Relaxed structures: P-421c Pd4Se(001) on Pbcn BiVO4(010)

1 cell of Pd4Se(001) on 1 of BiVO4(010), with [100] along [100]; the film is strained by +0.0% and −4.6% in the plane and +3.9% along its normal. The learned potential PET-MAD placed the film on the substrate, for up to three pairs of terminations. DFT then relaxed up to 6 Å on each side of the interface, with the rest of the substrate held and the rest of the film rigid, and the same atoms of each slab alone.

The interface (8 Bi, 32 O, 20 Pd, 5 Se and 8 V atoms), relaxed in r2SCAN+rVV10:
73
Lattice="5.0138 0 0 0 5.2567 0 0 0 51.2" pbc="T T F"
O 3.266 0.197 6.619
O 1.741 2.43 6.625
V 2.506 1.311 7.574
Bi 0.001 3.939 7.594
O 1.23 0.415 8.492
O 3.788 2.207 8.487
O 1.199 3.08 9.338
O 3.816 4.799 9.335
V 2.506 3.944 10.176
Bi 0 1.316 10.285
O 3.222 2.84 11.208
O 1.792 5.048 11.21
O 4.276 0.214 12.565
O 0.737 2.415 12.565
Bi 2.507 3.942 13.46
V 0 1.314 13.612
O 1.279 0.438 14.468
O 3.735 2.19 14.468
O 1.279 3.066 15.277
O 3.735 4.819 15.277
V 0 3.942 16.133
Bi 2.507 1.314 16.286
O 4.276 2.842 17.181
O 0.737 5.043 17.181
O 3.244 0.214 18.527
O 1.769 2.415 18.527
Bi 0 3.942 19.422
V 2.507 1.314 19.575
O 1.228 0.438 20.431
O 3.786 2.19 20.431
O 1.228 3.066 21.24
O 3.786 4.819 21.24
V 2.507 3.942 22.096
Bi 0 1.314 22.248
O 3.244 2.842 23.143
O 1.769 5.043 23.143
O 4.26 0.215 24.483
O 0.726 2.404 24.505
Bi 2.532 3.97 25.397
V 5.011 1.302 25.533
O 1.311 0.46 26.372
O 3.767 2.219 26.4
O 3.778 4.858 27.143
O 1.332 3.094 27.308
V 5.009 3.995 28.088
Bi 2.533 1.367 28.176
O 4.177 2.926 29.096
O 0.667 5.187 29.068
Pd 1.638 0.201 30.936
Pd 3.022 2.953 30.91
Pd 4.175 0.293 32.01
Pd 0.483 2.928 32.006
Se 2.311 1.595 32.803
Pd 3.486 3.531 33.795
Pd 1.13 4.935 33.821
Pd 3.61 0.914 34.908
Pd 0.992 2.295 34.906
Se 4.803 4.231 35.805
Pd 1.652 0.211 36.719
Pd 2.943 2.994 36.715
Pd 4.153 0.363 37.847
Pd 0.436 2.852 37.844
Se 2.293 1.608 38.76
Pd 3.474 3.541 39.667
Pd 1.115 4.93 39.67
Pd 3.607 0.92 40.751
Pd 0.98 2.298 40.752
Se 4.796 4.234 41.667
Pd 1.624 0.205 42.646
Pd 2.957 3.011 42.65
Pd 4.142 0.428 43.59
Pd 0.437 2.788 43.597
Se 2.29 1.608 44.6

The strained slab of P-421c Pd4Se(001) alone (20 Pd and 5 Se atoms), relaxed in r2SCAN+rVV10:
25
Lattice="5.0138 0 0 0 5.2567 0 0 0 26.88" pbc="T T F"
Pd 1.52 0.139 6.615
Pd 2.979 3.102 6.615
Pd 4.095 0.298 7.612
Pd 0.405 2.942 7.612
Se 2.25 1.621 8.367
Pd 3.429 3.547 9.418
Pd 1.073 4.95 9.417
Pd 3.557 0.938 10.506
Pd 0.945 2.303 10.509
Se 4.759 4.252 11.409
Pd 1.609 0.227 12.322
Pd 2.9 3.01 12.318
Pd 4.11 0.379 13.45
Pd 0.393 2.868 13.446
Se 2.25 1.624 14.362
Pd 3.431 3.557 15.269
Pd 1.072 4.946 15.272
Pd 3.564 0.936 16.353
Pd 0.937 2.313 16.354
Se 4.753 4.25 17.27
Pd 1.581 0.22 18.248
Pd 2.914 3.027 18.252
Pd 4.099 0.444 19.192
Pd 0.394 2.803 19.199
Se 2.247 1.624 20.202

The interface (8 Bi, 32 O, 20 Pd, 5 Se and 8 V atoms), relaxed in r2SCAN+rVV10:
73
Lattice="5.0138 0 0 0 5.2567 0 0 0 50.4" pbc="T T F"
O 3.266 0.197 6.534
O 1.741 2.43 6.541
V 2.506 1.311 7.49
Bi 0.001 3.939 7.509
O 1.23 0.415 8.408
O 3.788 2.207 8.402
O 1.199 3.08 9.254
O 3.816 4.799 9.251
V 2.506 3.944 10.091
Bi 0 1.316 10.201
O 3.222 2.84 11.124
O 1.792 5.048 11.125
O 4.276 0.214 12.48
O 0.737 2.415 12.48
Bi 2.507 3.942 13.375
V 0 1.314 13.528
O 1.279 0.438 14.384
O 3.735 2.19 14.384
O 1.279 3.066 15.193
O 3.735 4.819 15.193
V 0 3.942 16.049
Bi 2.507 1.314 16.201
O 4.276 2.842 17.096
O 0.737 5.043 17.096
O 3.244 0.214 18.443
O 1.769 2.415 18.443
Bi 0 3.942 19.338
V 2.507 1.314 19.49
O 1.228 0.438 20.346
O 3.786 2.19 20.346
O 1.228 3.066 21.155
O 3.786 4.819 21.155
V 2.507 3.942 22.011
Bi 0 1.314 22.164
O 3.244 2.842 23.059
O 1.769 5.043 23.059
O 4.278 0.178 24.4
O 0.728 2.386 24.429
Bi 2.507 3.925 25.316
V 5.007 1.272 25.445
O 1.284 0.434 26.314
O 3.732 2.155 26.297
O 3.738 4.767 27.089
O 1.339 3.093 27.216
V 4.993 3.943 28.019
Bi 2.531 1.33 28.101
O 4.247 2.759 28.981
O 0.556 5.151 29.015
Pd 0.69 1.692 30.397
Pd 3.037 0.539 31.124
Se 2.06 3.518 31.225
Pd 4.044 2.712 32.413
Pd 0.486 5.016 32.396
Pd 1.559 2.356 33.391
Pd 2.884 5.016 33.726
Se 4.725 1.124 34.354
Pd 0.747 4.345 35.329
Pd 3.432 2.894 35.41
Pd 3.288 0.329 36.466
Pd 0.929 1.714 36.461
Se 2.11 3.647 37.375
Pd 3.973 2.417 38.293
Pd 0.25 4.89 38.289
Pd 1.463 2.269 39.392
Pd 2.756 5.027 39.391
Se 4.616 1.019 40.328
Pd 3.436 2.928 41.231
Pd 0.783 4.366 41.225
Pd 3.19 0.235 42.27
Pd 1.026 1.8 42.27
Se 2.116 3.641 43.462
Pd 4.06 2.337 43.925
Pd 0.164 4.935 43.912

The strained slab of P-421c Pd4Se(001) alone (20 Pd and 5 Se atoms), relaxed in r2SCAN+rVV10:
25
Lattice="5.0138 0 0 0 5.2567 0 0 0 26.88" pbc="T T F"
Se 2.138 3.109 6.767
Pd 3.804 4.866 7.113
Pd 1.325 0.897 7.476
Pd 3.789 2.046 8.304
Pd 0.766 3.804 8.596
Pd 3.115 4.439 9.675
Pd 1.729 1.689 10.034
Se 4.534 0.919 10.462
Pd 0.848 4.245 11.416
Pd 3.564 2.793 11.725
Pd 3.261 0.187 12.665
Pd 0.903 1.572 12.66
Se 2.083 3.505 13.574
Pd 3.946 2.274 14.492
Pd 0.224 4.748 14.488
Pd 1.436 2.127 15.592
Pd 2.73 4.884 15.59
Se 4.589 0.877 16.527
Pd 3.41 2.786 17.431
Pd 0.756 4.224 17.424
Pd 3.163 0.093 18.47
Pd 1 1.658 18.469
Se 2.09 3.498 19.661
Pd 4.034 2.195 20.124
Pd 0.138 4.793 20.112

The interface (8 Bi, 32 O, 20 Pd, 5 Se and 8 V atoms), relaxed in r2SCAN+rVV10:
73
Lattice="5.0138 0 0 0 5.2567 0 0 0 51.2" pbc="T T F"
O 3.266 0.197 6.842
O 1.741 2.43 6.849
V 2.506 1.311 7.798
Bi 0.001 3.939 7.817
O 1.23 0.415 8.716
O 3.788 2.207 8.71
O 1.199 3.08 9.562
O 3.816 4.799 9.559
V 2.506 3.944 10.399
Bi 0 1.316 10.509
O 3.222 2.84 11.432
O 1.792 5.048 11.433
O 4.276 0.214 12.788
O 0.737 2.415 12.788
Bi 2.507 3.942 13.683
V 0 1.314 13.836
O 1.279 0.438 14.691
O 3.735 2.19 14.691
O 1.279 3.066 15.501
O 3.735 4.819 15.501
V 0 3.942 16.357
Bi 2.507 1.314 16.509
O 4.276 2.842 17.404
O 0.737 5.043 17.404
O 3.244 0.214 18.751
O 1.769 2.415 18.751
Bi 0 3.942 19.646
V 2.507 1.314 19.798
O 1.228 0.438 20.654
O 3.786 2.19 20.654
O 1.228 3.066 21.463
O 3.786 4.819 21.463
V 2.507 3.942 22.319
Bi 0 1.314 22.471
O 3.244 2.842 23.366
O 1.769 5.043 23.366
O 4.271 0.193 24.692
O 0.706 2.389 24.746
Bi 2.552 3.964 25.624
V 5.013 1.268 25.763
O 1.349 0.465 26.586
O 3.768 2.194 26.634
O 3.838 4.841 27.301
O 1.366 3.1 27.578
V 5.008 4.003 28.327
Bi 2.554 1.392 28.382
O 4.121 2.963 29.319
O 0.605 5.226 29.3
Se 1.609 2.362 31.183
Pd 0.304 0.371 31.458
Pd 4.007 3.214 31.695
Pd 2.881 0.767 32.572
Pd 1.425 3.682 33.172
Se 4.145 4.374 33.819
Pd 0.583 1.07 34.276
Pd 3.184 2.326 34.823
Pd 0.45 3.621 35.842
Pd 2.782 4.99 35.767
Se 1.569 1.651 36.669
Pd 4.724 0.408 37.583
Pd 3.432 2.882 37.587
Pd 2.216 0.266 38.711
Pd 0.919 3.034 38.715
Se 4.076 4.282 39.609
Pd 0.256 0.957 40.526
Pd 2.887 2.342 40.524
Pd 0.377 3.582 41.595
Pd 2.769 4.977 41.599
Se 1.569 1.652 42.605
Pd 4.752 0.347 43.452
Pd 3.409 2.949 43.451
Pd 2.32 0.147 44.351
Pd 0.828 3.151 44.356

The strained slab of P-421c Pd4Se(001) alone (20 Pd and 5 Se atoms), relaxed in r2SCAN+rVV10:
25
Lattice="5.0138 0 0 0 5.2567 0 0 0 26.88" pbc="T T F"
Se 1.469 1.659 6.712
Pd 4.606 0.448 7.675
Pd 3.344 2.871 7.674
Pd 2.095 0.272 8.665
Pd 0.84 3.039 8.668
Se 3.976 4.288 9.581
Pd 0.145 0.972 10.52
Pd 2.799 2.341 10.516
Pd 0.288 3.605 11.612
Pd 2.657 4.965 11.617
Se 1.476 1.661 12.516
Pd 4.63 0.418 13.43
Pd 3.339 2.892 13.434
Pd 2.123 0.276 14.558
Pd 0.826 3.043 14.562
Se 3.982 4.292 15.456
Pd 0.162 0.967 16.374
Pd 2.794 2.352 16.371
Pd 0.283 3.592 17.442
Pd 2.675 4.987 17.446
Se 1.476 1.662 18.453
Pd 4.659 0.357 19.299
Pd 3.316 2.959 19.298
Pd 2.227 0.157 20.198
Pd 0.735 3.161 20.203
